Relaxed point defects in BiAsO4 (I41/a)

Each is one defect in a periodic cell, named by the atoms that it adds and removes. Nearby atoms may have rearranged, and its site needn't be the most stable one. Unless it was free, the lattice is the bulk crystal's, which may come from another functional.

Be in place of one Bi atom (As10BeBi9O40, charge -1), loosely relaxed in r2SCAN:
60
Lattice="7.6442 2.5481 -5.8507 -2.5481 7.6442 -5.8507 7.6442 2.5481 5.8507" pbc="T T T"
O 5.823 10.239 -9.352
O 8.413 10.208 -8.29
O 6.914 7.687 -8.166
As 7.601 6.453 -7.232
Bi 5.087 9.086 -7.147
O 6.389 5.633 -6.376
O 3.825 7.04 -6.392
O 8.923 7.1 -6.387
O 3.746 9.649 -5.405
O 6.367 3.09 -5.311
O 3.681 4.459 -5.333
O 8.858 4.554 -5.344
O 1.257 8.207 -5.295
O 6.402 8.173 -5.289
O 8.902 9.621 -5.267
As 7.627 3.828 -4.416
Bi 10.182 6.349 -4.399
Bi -0.001 6.433 -4.409
Bi 5.044 6.354 -4.426
As 2.572 8.938 -4.448
Bi 10.233 11.407 -4.368
As 2.491 3.804 -4.317
As 7.634 8.919 -4.339
O 3.236 2.524 -3.475
O 6.906 5.073 -3.497
O 8.367 7.614 -3.492
O 3.279 7.672 -3.523
O 12.05 10.13 -3.527
O 1.822 5.116 -3.445
O 6.938 10.092 -3.366
O 4.293 5.035 -2.451
O 5.804 2.579 -2.416
O 0.644 2.676 -2.4
O 9.51 5.079 -2.39
O 5.799 7.59 -2.355
O 10.969 7.662 -2.428
O 9.522 10.163 -2.348
Bi 2.535 1.185 -1.564
As 5.057 3.82 -1.498
As 10.222 3.796 -1.51
Bi 12.821 6.228 -1.543
Bi 7.574 6.279 -1.47
Bi 2.559 6.363 -1.489
As 5.108 8.879 -1.457
As 10.23 8.866 -1.467
O 3.802 3.082 -0.611
O 9.001 3.115 -0.577
O 11.499 4.511 -0.609
O 6.289 4.589 -0.644
O 8.962 8.16 -0.568
O 3.872 8.139 -0.518
O 6.358 9.625 -0.549
O 6.34 7.152 0.449
O 3.879 5.586 0.531
O 8.677 5.648 0.873
As 5.132 6.378 1.369
Be 7.652 5.186 2.003
O 6.063 5.195 2.213
O 4.396 2.53 2.351
O 6.907 2.464 3.516

Be in place of one Bi atom (As10BeBi9O40, charge +1), loosely relaxed in r2SCAN:
60
Lattice="7.6442 2.5481 -5.8507 -2.5481 7.6442 -5.8507 7.6442 2.5481 5.8507" pbc="T T T"
O 5.839 10.358 -9.234
O 8.428 10.27 -8.282
O 6.914 7.928 -8.081
As 7.064 6.293 -7.758
Bi 4.962 9.086 -7.138
O 6.199 5.704 -6.423
O 3.742 7.149 -6.376
O 8.974 9.385 -5.405
O 3.814 4.481 -5.309
O 8.864 4.643 -5.267
O 6.347 8.206 -5.256
O 3.75 9.716 -5.311
O 6.401 3.07 -5.238
O 1.271 8.273 -5.246
As 7.634 3.882 -4.357
Bi 5.075 6.423 -4.399
Bi 0.027 6.518 -4.427
As 7.659 8.92 -4.431
As 2.55 9.005 -4.393
As 2.56 3.849 -4.324
Bi 10.317 6.458 -4.228
Bi 10.138 11.435 -4.164
O 7.047 10.443 -3.848
O 1.874 5.238 -3.624
O 6.878 5.144 -3.484
O 8.301 7.737 -3.401
O 3.297 7.793 -3.391
O 12.048 10.332 -3.438
O 3.281 2.675 -3.33
O 4.329 5.128 -2.407
O 9.525 5.147 -2.383
O 9.432 10.132 -2.399
O 5.719 2.584 -2.337
O 5.859 7.582 -2.311
O 10.994 7.682 -2.317
O 1.047 3.404 -1.867
Bi 2.572 6.452 -1.593
As 10.263 3.873 -1.546
Bi 2.191 1.477 -1.434
As 5.004 3.879 -1.435
Bi 7.573 6.27 -1.423
As 10.16 8.925 -1.444
Bi 12.749 6.301 -1.264
As 5.173 8.771 -1.32
O 6.314 4.56 -0.615
O 3.705 3.247 -0.524
O 9.037 3.212 -0.532
O 11.454 4.499 -0.51
O 3.823 8.108 -0.53
O 8.958 8.164 -0.511
O 6.367 9.626 -0.493
O 6.366 7.196 0.525
O 4.041 5.593 0.745
O 8.981 5.429 0.784
Be 9.062 3.827 0.924
As 5.167 6.549 1.527
O 4.387 2.614 2.416
O 6.091 5.536 2.643
O 7.048 2.382 3.46
O 7.619 3.709 3.761

Be in place of one Bi atom (As10BeBi9O40, charge +3), loosely relaxed in r2SCAN:
60
Lattice="7.6442 2.5481 -5.8507 -2.5481 7.6442 -5.8507 7.6442 2.5481 5.8507" pbc="T T T"
O 5.836 10.24 -9.3
O 6.692 7.636 -8.192
O 8.378 10.112 -8.243
Bi 4.91 9.006 -7.199
As 7.358 6.657 -6.982
O 8.932 7.013 -6.47
O 3.736 7.095 -6.358
O 6.227 5.608 -6.252
O 6.603 8.013 -5.506
O 8.86 4.554 -5.33
O 1.243 8.244 -5.255
O 3.831 9.626 -5.284
O 8.983 9.584 -5.337
O 6.357 3.062 -5.249
O 3.744 4.427 -5.238
As 7.702 8.877 -4.466
As 7.642 3.803 -4.395
Bi 10.231 6.317 -4.397
As 2.596 8.943 -4.385
As 2.467 3.727 -4.297
Bi 4.979 6.315 -4.344
Bi 0.063 6.474 -4.342
Bi 10.13 11.44 -4.294
O 6.846 10.256 -3.856
O 1.734 5.021 -3.485
O 6.925 5.057 -3.467
O 3.218 7.635 -3.469
O 8.37 7.693 -3.455
O 11.937 10.206 -3.435
O 3.215 2.534 -3.335
O 5.726 2.519 -2.39
O 4.266 5.009 -2.442
O 9.544 5.022 -2.445
O 11.08 7.716 -2.384
O 0.343 2.775 -2.329
O 5.883 7.474 -2.26
O 9.386 10.131 -2.326
As 5.046 3.816 -1.496
As 10.245 3.768 -1.548
Bi 7.69 6.101 -1.546
Bi 2.529 6.319 -1.487
Bi 2.594 1.272 -1.37
As 10.172 8.871 -1.439
Bi 12.609 6.292 -1.225
As 5.381 8.308 -0.892
O 6.32 4.532 -0.673
O 3.729 8.295 -0.653
O 8.998 3.124 -0.565
O 3.815 3.075 -0.541
O 11.412 4.469 -0.529
O 8.989 8.076 -0.525
O 6.285 9.672 -0.538
O 6.055 7.258 0.417
O 3.881 5.593 0.606
O 8.96 5.313 0.719
Be 8.978 3.701 0.902
As 5.004 6.387 1.571
O 6.287 5.118 1.834
O 4.439 2.515 2.442
O 6.873 4.578 3.055

Be in place of one Bi atom (As10BeBi9O40, charge +2, atomic moments summing to 0.8 μB), loosely relaxed in r2SCAN:
60
Lattice="7.6442 2.5481 -5.8507 -2.5481 7.6442 -5.8507 7.6442 2.5481 5.8507" pbc="T T T"
O 5.882 10.384 -9.251
O 8.454 10.282 -8.288
O 6.966 7.939 -8.059
As 7.085 6.293 -7.817
Bi 4.973 9.08 -7.118
O 6.221 5.66 -6.508
O 3.745 7.155 -6.358
O 8.97 9.393 -5.408
O 3.782 4.492 -5.297
O 8.865 4.689 -5.302
O 3.788 9.729 -5.28
O 6.406 3.099 -5.236
O 6.348 8.202 -5.246
O 1.277 8.319 -5.245
As 7.659 3.896 -4.377
Bi 5.072 6.443 -4.389
Bi 0.07 6.576 -4.412
As 7.661 8.925 -4.431
As 2.581 9.018 -4.371
As 2.535 3.843 -4.296
Bi 10.318 6.447 -4.247
Bi 10.147 11.463 -4.178
O 7.062 10.462 -3.859
O 1.876 5.237 -3.598
O 6.917 5.156 -3.48
O 8.325 7.747 -3.402
O 3.293 7.752 -3.421
O 12.031 10.329 -3.418
O 3.316 2.685 -3.324
O 4.342 5.146 -2.418
O 9.559 5.151 -2.397
O 9.428 10.177 -2.367
O 5.746 2.6 -2.33
O 5.898 7.576 -2.275
O 10.993 7.713 -2.317
O 4.46 9.899 -2.208
O 1.02 3.255 -2.032
Bi 2.571 6.452 -1.581
As 5.037 3.906 -1.453
As 10.255 3.858 -1.55
Bi 7.63 6.239 -1.501
Bi 2.358 1.497 -1.403
As 10.154 8.95 -1.427
Bi 12.601 6.321 -1.232
As 5.307 8.579 -1.048
O 9.013 3.218 -0.551
O 3.722 3.253 -0.551
O 6.316 4.602 -0.606
O 11.41 4.5 -0.482
O 3.756 8.135 -0.511
O 8.954 8.183 -0.507
O 6.407 9.712 -0.444
O 6.151 7.351 0.369
O 4.002 5.595 0.714
O 8.974 5.431 0.79
Be 9.068 3.833 0.908
As 5.103 6.565 1.503
O 4.404 2.624 2.421
O 6.167 5.6 2.499
O 7.617 3.44 3.571
